Relaxed crystal structures

Nb2RhB2 (P4/mnc), relaxed in r2SCAN:
{"group": "P4/mnc", "cell": {"a": 5.977, "c": 6.663}, "sites": [["Nb", "8h", 0.1913, 0.6643, 0], ["Rh", "4e", 0, 0, 0.2111], ["B", "8g", 0.3932, 0.8932, 0.25]]}

Nb3CuB3 (Cmcm), relaxed in r2SCAN:
{"group": "Cmcm", "cell": {"a": 3.304, "b": 8.71, "c": 11.082}, "sites": [["Nb", "4c", 0, 0.0006, 0.25], ["Nb", "8f", 0, 0.2906, 0.1052], ["Cu", "4a", 0, 0, 0], ["B", "8f", 0, 0.5922, 0.1103], ["B", "4c", 0, 0.7081, 0.25]]}

Nb5Ni2B5 (Cmcm), relaxed in r2SCAN:
{"group": "Cmcm", "cell": {"a": 3.267, "b": 8.686, "c": 18.887}, "sites": [["Nb", "4c", 0, 0.6436, 0.25], ["Nb", "8f", 0, 0.9346, 0.1647], ["Nb", "8f", 0, 0.3536, 0.0426], ["Ni", "8f", 0, 0.6441, 0.1043], ["B", "8f", 0, 0.2313, 0.1659], ["B", "4c", 0, 0.3482, 0.25], ["B", "8f", 0, 0.0569, 0.0411]]}

Nb5ReNi2B6 (Amm2), relaxed in r2SCAN:
{"group": "Amm2", "cell": {"a": 10.958, "b": 3.244, "c": 8.618}, "sites": [["Re", "2a", 0, 0, 0], ["Nb", "2b", 0.5, 0, -0.0013], ["Nb", "4c", 0.1427, 0, 0.2881], ["Nb", "4c", 0.3542, 0, 0.7079], ["Ni", "4c", 0.2443, 0, -0.001], ["B", "4c", 0.1418, 0, 0.5843], ["B", "4c", 0.3553, 0, 0.4111], ["B", "2a", 0, 0, 0.7031], ["B", "2b", 0.5, 0, 0.2926]]}

Nb5TcNi2B6 (Amm2), relaxed in r2SCAN:
{"group": "Amm2", "cell": {"a": 10.954, "b": 3.243, "c": 8.621}, "sites": [["Tc", "2a", 0, 0, 0], ["Nb", "2b", 0.5, 0, -0.0004], ["Nb", "4c", 0.1423, 0, 0.2887], ["Nb", "4c", 0.3543, 0, 0.7088], ["Ni", "4c", 0.244, 0, 0.0001], ["B", "4c", 0.1422, 0, 0.5856], ["B", "4c", 0.3552, 0, 0.412], ["B", "2a", 0, 0, 0.7016], ["B", "2b", 0.5, 0, 0.2937]]}

Nb5TcNi2B6 (Cm), relaxed in PBEsol:
{"group": "Cm", "cell": {"a": 8.596, "b": 3.222, "c": 10.885, "beta": 90.01}, "sites": [["Nb", "2a", 0, 0, 0], ["Nb", "2a", 0.003, 0, 0.4954], ["Tc", "2a", 0.2875, 0, 0.1401], ["Nb", "2a", 0.2925, 0, 0.8532], ["Nb", "2a", 0.7132, 0, 0.3463], ["Nb", "2a", 0.7116, 0, 0.6419], ["Ni", "2a", 0.0016, 0, 0.2438], ["Ni", "2a", 0.0019, 0, 0.7475], ["B", "2a", 0.5903, 0, 0.1421], ["B", "2a", 0.5894, 0, 0.8535], ["B", "2a", 0.4165, 0, 0.3485], ["B", "2a", 0.4149, 0, 0.6397], ["B", "2a", 0.7068, 0, -0.001], ["B", "2a", 0.2969, 0, 0.4939]]}

Nb5TcNi2B6 (Cm), relaxed in r2SCAN:
{"group": "Cm", "cell": {"a": 8.644, "b": 3.238, "c": 10.941, "beta": 89.97}, "sites": [["Nb", "2a", 0, 0, 0], ["Nb", "2a", 0.0025, 0, 0.4952], ["Tc", "2a", 0.2873, 0, 0.1406], ["Nb", "2a", 0.2921, 0, 0.8531], ["Nb", "2a", 0.7132, 0, 0.3457], ["Nb", "2a", 0.7113, 0, 0.6418], ["Ni", "2a", 0.0018, 0, 0.2436], ["Ni", "2a", 0.0015, 0, 0.7473], ["B", "2a", 0.5904, 0, 0.1415], ["B", "2a", 0.5891, 0, 0.8537], ["B", "2a", 0.4163, 0, 0.3486], ["B", "2a", 0.4143, 0, 0.6392], ["B", "2a", 0.7063, 0, -0.0011], ["B", "2a", 0.2966, 0, 0.4937]]}

Nb5MoNiCuB6 (Cm), relaxed in r2SCAN:
{"group": "Cm", "cell": {"a": 8.658, "b": 3.271, "c": 10.995, "beta": 89.77}, "sites": [["Nb", "2a", 0, 0, 0], ["Nb", "2a", 0.001, 0, 0.4946], ["Mo", "2a", 0.2896, 0, 0.1428], ["Nb", "2a", 0.2908, 0, 0.8535], ["Nb", "2a", 0.7115, 0, 0.3459], ["Nb", "2a", 0.7105, 0, 0.6399], ["Ni", "2a", 0.001, 0, 0.2443], ["Cu", "2a", 0.0005, 0, 0.7468], ["B", "2a", 0.5901, 0, 0.1415], ["B", "2a", 0.5924, 0, 0.8579], ["B", "2a", 0.4145, 0, 0.3489], ["B", "2a", 0.4091, 0, 0.6348], ["B", "2a", 0.7079, 0, -0.0002], ["B", "2a", 0.2943, 0, 0.4933]]}

Nb5TcNi2B6 (Cm), relaxed in r2SCAN:
{"group": "Cm", "cell": {"a": 8.637, "b": 3.244, "c": 11.533, "beta": 108.44}, "sites": [["Tc", "2a", 0.385, 0, 0.073], ["Nb", "2a", 0.6094, 0, 0.934], ["Nb", "2a", 0.045, 0, 0.2809], ["Nb", "2a", 0.9401, 0, 0.7207], ["Nb", "2a", 0.8178, 0, 0.4284], ["Nb", "2a", 0.1701, 0, 0.5758], ["Ni", "2a", 0.7131, 0, 0.1784], ["Ni", "2a", 0.276, 0, 0.829], ["B", "2a", 0.0818, 0, 0.0765], ["B", "2a", 0.9066, 0, 0.9348], ["B", "2a", 0.3433, 0, 0.2829], ["B", "2a", 0.6413, 0, 0.7189], ["B", "2a", 0.5227, 0, 0.4271], ["B", "2a", 0.4646, 0, 0.5756]]}

Nb5TcNi2B6 (Cm), relaxed in r2SCAN:
{"group": "Cm", "cell": {"a": 9.017, "b": 3.267, "c": 11.113, "beta": 109.86}, "sites": [["Nb", "2a", 0.883, 0, 0.074], ["Nb", "2a", 0.1093, 0, 0.9243], ["Nb", "2a", 0.2385, 0, 0.2258], ["Nb", "2a", 0.7554, 0, 0.772], ["Tc", "2a", 0.0016, 0, 0.3645], ["Nb", "2a", 0.9862, 0, 0.6249], ["Ni", "2a", 0.7383, 0, 0.4072], ["Ni", "2a", 0.2519, 0, 0.581], ["B", "2a", 0.5829, 0, 0.0753], ["B", "2a", 0.4077, 0, 0.9223], ["B", "2a", 0.5334, 0, 0.2234], ["B", "2a", 0.4578, 0, 0.7752], ["B", "2a", 0.3911, 0, 0.4572], ["B", "2a", 0.6058, 0, 0.5296]]}
